Relaxed surfaces of Mg32S6TeSe25 (P-6m2)

Miller indices refer to the conventional cell with roughly a = 15.2 Å, c = 6.3 Å. A slab's termination, or an adsorbate's site, needn't be the most stable one. Unless it was free, the lattice is the bulk crystal's, which may come from another functional.

A (10-10) slab (32 Mg, 6 S, 25 Se and 1 Te atoms), relaxed in PBEsol with the first 24 atoms held:
64
Lattice="6.3557 0 0 0 15.2293 0 0 0 26.4535" pbc="T T F"
Mg 1.6 1.913 11.605
Mg 4.755 1.913 11.605
Mg 1.6 13.316 11.605
Mg 4.755 13.316 11.605
Mg 1.584 5.756 11.718
Mg 4.771 5.756 11.718
Mg 1.584 9.473 11.718
Mg 4.771 9.473 11.718
Se 0 0 12.701
Se 0 3.853 12.725
Se 0 11.377 12.725
S 0 7.615 12.774
Se 3.178 1.95 13.805
S 3.178 5.771 13.833
S 3.178 9.458 13.833
Se 3.178 13.279 13.805
Mg 1.591 0 14.901
Mg 4.765 0 14.901
Mg 1.584 3.932 14.877
Mg 4.771 3.932 14.877
Mg 1.584 7.615 14.897
Mg 4.772 7.615 14.897
Mg 1.584 11.297 14.877
Mg 4.771 11.297 14.877
Se 3.178 1.92 7.199
Se 3.178 5.722 7.198
Se 3.178 9.507 7.198
Se 3.178 13.309 7.199
Mg 1.746 0 8.351
Mg 4.61 0 8.351
Mg 1.744 3.833 8.39
Mg 4.612 3.833 8.39
Mg 1.74 7.615 8.39
Mg 4.615 7.615 8.39
Mg 1.744 11.397 8.39
Mg 4.612 11.397 8.39
Se 0 1.915 9.295
Se 0 5.732 9.345
Se 0 9.498 9.345
Se 0 13.314 9.295
Se 3.178 0 10.604
Se 3.178 3.847 10.65
Se 3.178 7.615 10.669
Se 3.178 11.382 10.65
S 0 5.773 15.833
S 0 9.456 15.833
Se 0 1.948 15.884
Se 0 13.281 15.884
S 3.178 7.615 17.095
Se 3.178 0 17.205
Se 3.178 3.89 17.151
Se 3.178 11.339 17.151
Mg 1.432 5.784 17.987
Mg 4.923 5.784 17.987
Mg 1.432 9.446 17.987
Mg 4.923 9.446 17.987
Mg 1.443 1.974 18.122
Mg 4.913 1.974 18.122
Mg 1.443 13.255 18.122
Mg 4.913 13.255 18.122
Se 0 3.906 19.221
Se 0 7.615 19.213
Se 0 11.323 19.221
Te 0 0 19.62

A (10-10) slab (32 Mg, 6 S, 25 Se and 1 Te atoms), relaxed in PBEsol with the first 24 atoms held:
64
Lattice="6.3557 0 0 0 15.2293 0 0 0 26.4891" pbc="T T F"
Mg 1.584 3.932 11.536
Mg 4.771 3.932 11.536
Mg 1.584 11.297 11.536
Mg 4.771 11.297 11.536
Mg 1.591 0 11.56
Mg 4.765 0 11.56
Mg 1.584 7.615 11.556
Mg 4.772 7.615 11.556
Se 0 1.974 12.618
S 0 5.776 12.618
S 0 9.454 12.618
Se 0 13.256 12.618
Se 3.178 0 13.73
Se 3.178 3.899 13.701
S 3.178 7.615 13.685
Se 3.178 11.33 13.701
Mg 1.611 2.007 14.794
Mg 4.745 2.007 14.794
Mg 1.584 5.791 14.756
Mg 4.771 5.791 14.756
Mg 1.584 9.438 14.756
Mg 4.771 9.438 14.756
Mg 1.611 13.223 14.794
Mg 4.745 13.223 14.794
Se 3.178 0 7.132
Se 3.178 3.859 7.217
Se 3.178 7.615 7.224
Se 3.178 11.37 7.217
Mg 1.754 1.914 8.318
Mg 4.602 1.914 8.318
Mg 1.754 13.315 8.318
Mg 4.602 13.315 8.318
Mg 1.744 5.772 8.451
Mg 4.612 5.772 8.451
Mg 1.744 9.457 8.451
Mg 4.612 9.457 8.451
Se 0 0 9.222
Se 0 3.878 9.266
S 0 7.615 9.345
Se 0 11.351 9.266
Se 3.178 1.948 10.57
S 3.178 5.776 10.603
S 3.178 9.454 10.603
Se 3.178 13.282 10.57
Se 0 3.877 15.812
Se 0 7.615 15.81
Se 0 11.352 15.812
Te 0 0 15.887
Se 3.178 5.74 17.116
Se 3.178 9.489 17.116
Se 3.178 1.94 17.216
Se 3.178 13.289 17.216
Mg 1.437 3.821 18.089
Mg 4.919 3.821 18.089
Mg 1.442 7.615 18.089
Mg 4.913 7.615 18.089
Mg 1.437 11.408 18.089
Mg 4.919 11.408 18.089
Mg 1.454 0 18.281
Mg 4.901 0 18.281
Se 0 5.721 19.268
Se 0 9.509 19.268
Se 0 1.942 19.359
Se 0 13.288 19.359

A (11-21) slab (96 Mg, 18 S, 75 Se and 3 Te atoms), relaxed in PBEsol with the first 64 atoms held:
192
Lattice="16.5023 0 0 -4.5794 15.8542 0 0 0 27.8738" pbc="T T F"
Se 14.298 0.637 12.039
Mg 7.368 15.184 12.049
S 4.145 1.979 12.098
Mg 14.941 3.247 12.051
Mg 6.457 3.296 12.124
Se 8.9 4.58 12.117
Se -1.024 5.866 12.098
Mg 1.343 7.108 12.146
Mg 9.541 7.21 12.096
Se 10.165 9.862 12.098
Mg 4.275 11.072 12.148
Mg 12.539 11.197 12.101
Se -1.614 12.543 12.08
Te 4.896 13.824 12.098
Mg -1.059 15.246 12.073
Se 3.672 8.451 12.157
Mg 0.154 0.172 13.242
Mg 8.244 0.188 13.335
Se 10.699 1.446 13.305
S 0.751 2.765 13.277
Mg 3.058 4.066 13.314
Mg 11.31 4.064 13.319
Se 11.923 6.71 13.319
Mg -2.197 8.031 13.327
Se 0.185 9.317 13.329
Mg 0.772 11.996 13.315
Mg 9.019 11.999 13.32
Se 11.406 13.35 13.289
Se 1.32 14.687 13.317
S 5.373 5.374 13.357
Mg 6.001 7.946 13.402
Se 6.65 10.609 13.363
Mg 13.154 0.935 14.455
Mg 4.741 1.015 14.506
Se 7.1 2.304 14.538
Se 13.744 3.577 14.495
Mg -0.34 4.87 14.483
S 1.971 6.162 14.538
Se 13.147 10.167 14.538
Mg -2.748 12.813 14.523
Se 7.896 14.116 14.538
Se -2.132 15.495 14.509
Mg 7.684 4.928 14.57
Se 8.367 7.513 14.567
Mg 2.57 8.74 14.593
Mg 10.774 8.849 14.553
Se 3.141 11.422 14.581
Mg 5.516 12.722 14.621
Se 15.499 0.432 15.713
Mg 1.375 1.795 15.675
Mg 9.451 1.793 15.741
S 3.672 3.112 15.719
Se -1.556 7.001 15.747
Mg -0.982 9.647 15.749
Se 10.102 4.421 15.76
Mg 4.286 5.699 15.762
Mg 12.536 5.694 15.761
S 4.896 8.276 15.799
Mg 7.221 9.569 15.834
Se 9.606 10.957 15.787
Se -0.374 12.302 15.757
Mg 1.998 13.625 15.757
Mg 10.241 13.625 15.756
Se 4.344 14.939 15.771
Te 2.587 10.489 6.749
Se 7.213 13.393 7.048
Se 6.244 1.525 7.122
Se 13.25 2.565 7.087
Se 7.85 6.561 7.112
Se 12.367 9.442 7.09
Se 1.181 5.258 7.16
S -2.699 14.555 7.315
Mg 7.15 3.95 7.438
Mg 1.929 7.722 7.434
Mg 10.007 8.02 7.425
Mg -3.307 11.935 7.418
Mg 4.854 12.015 7.358
Mg 3.876 0.167 7.507
Mg -1.136 3.97 7.54
Mg 8.048 15.816 7.477
Se 9.505 3.38 8.344
Se 3.601 14.081 8.314
Mg 8.448 0.854 8.437
Se 14.181 6.101 8.383
Mg -1.983 8.749 8.445
Se 8.862 10.102 8.384
Se -1.012 11.348 8.364
Mg 1.397 12.447 8.429
Mg 11.968 4.447 8.455
Se 4.226 7.27 8.463
Mg 6.615 8.435 8.498
Mg 9.324 12.744 8.479
S 10.252 15.339 8.51
Mg 0.671 0.498 8.608
S 2.843 2.117 8.594
Mg 3.256 4.632 8.631
Mg 6.104 13.653 9.5
Se 11.207 0.402 9.604
Mg 13.798 1.655 9.581
Mg 8.412 5.599 9.61
Se 10.788 6.838 9.603
Se 0.625 8.243 9.625
Mg 3.122 9.501 9.571
Mg 11.288 9.635 9.587
Se 5.488 10.787 9.578
Se 11.847 12.284 9.596
Mg -2.175 13.578 9.628
Se 0.183 14.818 9.628
Mg 5.208 1.719 9.673
S -0.42 2.881 9.688
Se 5.831 4.309 9.671
Mg 0.133 5.588 9.659
Mg 13.11 6.349 10.842
Mg 2.46 14.339 10.822
Mg 10.793 14.379 10.829
Se 7.613 1.173 10.908
Mg 1.836 2.396 10.927
Mg 10.021 2.46 10.852
Se 12.51 3.719 10.903
Se 7.175 7.66 10.947
Se 13.646 9.057 10.905
Mg 7.802 10.307 10.866
Mg -0.491 10.38 10.85
Se 1.931 11.629 10.88
Se 8.402 13.017 10.892
S -3.333 15.656 10.942
S 2.403 5.041 10.978
Mg 4.714 6.333 10.954
Se 0.265 3.884 16.908
S 6.584 5.246 16.908
Se 1.387 9.169 16.942
Se 12.594 13.154 16.949
Se 0.877 15.789 16.921
Te 11.908 1.271 16.967
Mg 14.449 2.568 16.967
Mg 5.928 2.697 16.966
Mg 0.865 6.539 16.957
Mg 8.98 6.542 17.034
Se 11.427 7.817 16.96
Mg 3.834 10.365 17.009
Mg 11.966 10.511 17.01
Se 6.158 11.725 16.982
Mg -1.459 14.428 17.006
Mg 6.67 14.382 17.07
S 3.111 6.044 18.099
Mg 5.382 7.314 18.131
S 7.859 8.549 18.136
Se 2.02 0.693 18.204
Se 8.273 2.155 18.231
Mg 2.604 3.341 18.165
Se 13.257 4.643 18.236
Mg 10.598 3.445 18.292
Mg 13.852 7.237 18.255
Se -2.194 10.026 18.255
Mg 8.504 11.046 18.278
Mg 0.169 11.3 18.273
Se 2.708 12.523 18.254
Se 9.01 13.958 18.262
Mg 3.228 15.167 18.258
Mg 11.367 15.261 18.263
Mg 7.094 4.595 19.295
S 4.349 9.464 19.339
Mg 4.586 0.245 19.362
Se 4.971 2.894 19.446
Mg -0.632 4.197 19.389
Mg 10.662 8.089 19.429
Mg 2.013 8.488 19.371
Mg 5.3 11.995 19.431
Mg -3.378 12.411 19.411
Se 14.881 1.628 19.506
Se 9.543 5.637 19.546
Se -0.171 6.799 19.472
Se 10.925 10.69 19.525
Se -0.963 13.502 19.498
Mg 12.457 0.48 19.555
Se 5.654 14.663 19.582
Mg 6.596 8.952 20.229
Mg 3.831 5.049 20.255
Mg 9.058 0.965 20.415
Mg 0.716 1.105 20.405
Mg 11.93 5.016 20.444
Mg -1.37 8.856 20.43
Mg 9.707 12.757 20.415
Mg 1.375 12.983 20.431
S 5.88 6.441 20.485
S 7.418 11.287 20.576
Se 1.543 3.58 20.703
Se 11.182 2.43 20.811
Se 12.8 7.447 20.795
Se 0.752 10.334 20.769
Se 11.864 14.273 20.758
Se 2.141 15.452 20.757

A (20-21) slab (96 Mg, 18 S, 75 Se and 3 Te atoms), relaxed in PBEsol with the first 64 atoms held:
192
Lattice="15.2293 0 0 7.6147 18.3174 0 0 0 26.623" pbc="T T F"
S 1.839 3.646 11.736
Se 5.641 3.646 11.736
Se 9.588 3.646 11.736
S 13.39 3.646 11.736
Se 13.328 12.721 11.817
Se 17.13 12.721 11.817
Se 5.71 12.778 11.762
Se 9.52 12.778 11.762
Mg 1.824 1.007 12.079
Mg 5.608 0.962 12.087
Mg 9.621 0.962 12.087
Mg 13.406 1.007 12.079
Mg 3.683 5.525 12.126
Mg 7.615 5.512 12.148
Mg 11.547 5.525 12.126
Mg 15.229 5.51 12.14
Mg 5.701 10.081 12.139
Mg 9.528 10.081 12.139
Mg 7.615 14.688 12.144
Mg 11.425 14.675 12.144
Mg 19.033 14.675 12.144
Mg 13.371 10.011 12.229
Mg 17.088 10.011 12.229
Mg 15.229 14.601 12.242
Se 5.665 7.402 12.53
Se 9.565 7.402 12.53
S 13.386 7.382 12.549
S 17.072 7.382 12.549
Se 9.501 16.597 12.495
Se 13.305 16.557 12.533
Se 17.154 16.557 12.533
Se 20.957 16.597 12.495
Se 3.74 1.275 14.021
Se 11.489 1.275 14.021
Se 15.229 1.283 14.014
Te 7.615 1.245 14.05
S 15.229 10.35 14.102
Se 7.615 10.403 14.051
Se 11.467 10.385 14.068
Se 18.991 10.385 14.068
Mg 1.824 3.207 14.36
Mg 5.608 3.197 14.406
Mg 9.621 3.197 14.406
Mg 13.406 3.207 14.36
Mg 3.683 7.736 14.421
Mg 7.615 7.714 14.433
Mg 11.547 7.736 14.421
Mg 15.229 7.722 14.435
Mg 5.701 12.302 14.444
Mg 9.528 12.302 14.444
Mg 7.615 16.877 14.416
Mg 11.425 16.877 14.429
Mg 19.033 16.877 14.429
Mg 13.371 12.21 14.51
Mg 17.088 12.21 14.51
Mg 15.229 16.777 14.499
Se 3.715 5.071 14.776
Se 7.615 5.05 14.796
Se 11.514 5.071 14.776
S 15.229 5.083 14.765
Se 7.615 14.192 14.813
Se 11.451 14.166 14.838
Se 19.007 14.166 14.838
Se 15.229 14.115 14.887
Se 5.7 8.306 7.143
Se 9.529 8.306 7.143
Se 13.236 17.49 7.057
Se 17.223 17.49 7.057
Se 13.36 8.162 7.2
Se 17.099 8.162 7.2
S 9.449 17.539 7.322
S 21.01 17.539 7.322
Mg 7.615 0.832 7.552
Mg 3.686 0.876 7.59
Mg 11.543 0.876 7.59
Mg 15.229 9.921 7.62
Mg 11.495 9.952 7.634
Mg 18.964 9.952 7.634
Mg 7.615 10.053 7.599
Mg 13.193 14.808 7.656
Mg 17.266 14.808 7.656
Mg 15.229 0.883 7.754
Se 5.651 3.042 7.751
Se 9.579 3.042 7.751
Mg 5.684 5.682 7.773
Mg 9.545 5.682 7.773
Se 13.307 12.109 7.767
Se 17.152 12.109 7.767
Se 5.715 12.255 7.774
Se 9.515 12.255 7.774
Mg 9.492 14.946 7.779
Mg 20.967 14.946 7.779
Mg 13.427 5.553 7.919
Mg 17.031 5.553 7.919
S 1.825 3.032 7.965
S 13.405 3.032 7.965
Te 15.229 15.152 9.439
Se 3.775 5.994 9.512
Se 7.615 6 9.478
Se 11.455 5.994 9.512
Se 7.615 15.212 9.503
Se 11.399 15.183 9.471
Se 19.06 15.183 9.471
S 15.229 5.954 9.585
Mg 7.615 3.285 9.72
Mg 7.615 12.471 9.73
Mg 13.243 17.203 9.717
Mg 17.216 17.203 9.717
Mg 3.706 3.308 9.758
Mg 11.523 3.308 9.758
Mg 5.708 7.998 9.799
Mg 9.521 7.998 9.799
Mg 15.229 12.329 9.804
Mg 11.418 12.425 9.756
Mg 19.041 12.425 9.756
Mg 9.442 17.204 9.812
Mg 21.017 17.204 9.812
Mg 15.229 3.282 9.857
Mg 13.368 7.895 9.872
Mg 17.091 7.895 9.872
Se 3.743 0.693 10.24
Se 7.615 0.67 10.21
Se 11.486 0.693 10.24
S 15.229 0.697 10.292
Se 15.229 9.738 10.32
Se 7.615 9.83 10.258
Se 11.458 9.785 10.296
Se 19.001 9.785 10.296
S 13.374 8.018 16.243
S 17.084 8.018 16.243
Se 5.668 8.008 16.313
Se 9.562 8.008 16.313
Se 13.309 17.1 16.343
Se 17.15 17.1 16.343
Se 9.515 17.167 16.306
Se 20.944 17.167 16.306
Mg 13.394 5.451 16.716
Mg 17.064 5.451 16.716
Mg 15.229 9.813 16.651
Mg 3.811 0.687 16.772
Mg 11.418 0.687 16.772
Mg 15.229 0.693 16.787
Mg 5.667 5.39 16.824
Mg 9.562 5.39 16.824
Mg 7.615 9.819 16.796
Mg 11.538 9.808 16.758
Mg 18.921 9.808 16.758
Mg 9.54 14.532 16.818
Mg 20.918 14.532 16.818
Mg 7.615 0.559 16.876
Mg 13.361 14.433 16.881
Mg 17.098 14.433 16.881
Se 1.882 2.689 17.027
Se 13.347 2.689 17.027
S 13.332 11.762 17.035
S 17.126 11.762 17.035
Se 5.717 2.65 17.103
Se 9.512 2.65 17.103
Se 5.687 11.811 17.085
Se 9.543 11.811 17.085
Mg 15.229 12.084 18.601
S 15.229 14.588 18.646
Mg 15.229 3.034 18.746
Se 3.727 5.674 18.712
Se 11.502 5.674 18.712
Se 15.229 5.707 18.726
Mg 11.518 12.126 18.716
Mg 18.941 12.126 18.716
Mg 3.776 3.034 18.753
Mg 11.454 3.034 18.753
Mg 13.423 7.866 18.818
Mg 17.036 7.866 18.818
Mg 7.615 12.166 18.788
Se 7.615 14.824 18.804
Se 11.46 14.756 18.84
Se 18.999 14.756 18.84
Mg 7.615 2.805 18.879
Mg 5.642 7.892 18.984
Mg 9.587 7.892 18.984
Mg 13.259 16.888 18.975
Mg 17.199 16.888 18.975
Mg 9.493 17.003 18.967
Mg 20.966 17.003 18.967
Te 7.615 5.629 19.107
S 15.229 9.55 19.131
Se 3.799 0.387 19.424
Se 11.43 0.387 19.424
Se 15.229 0.43 19.447
Se 11.53 9.555 19.417
Se 18.928 9.555 19.417
Se 7.615 0.203 19.507
Se 7.615 9.578 19.451
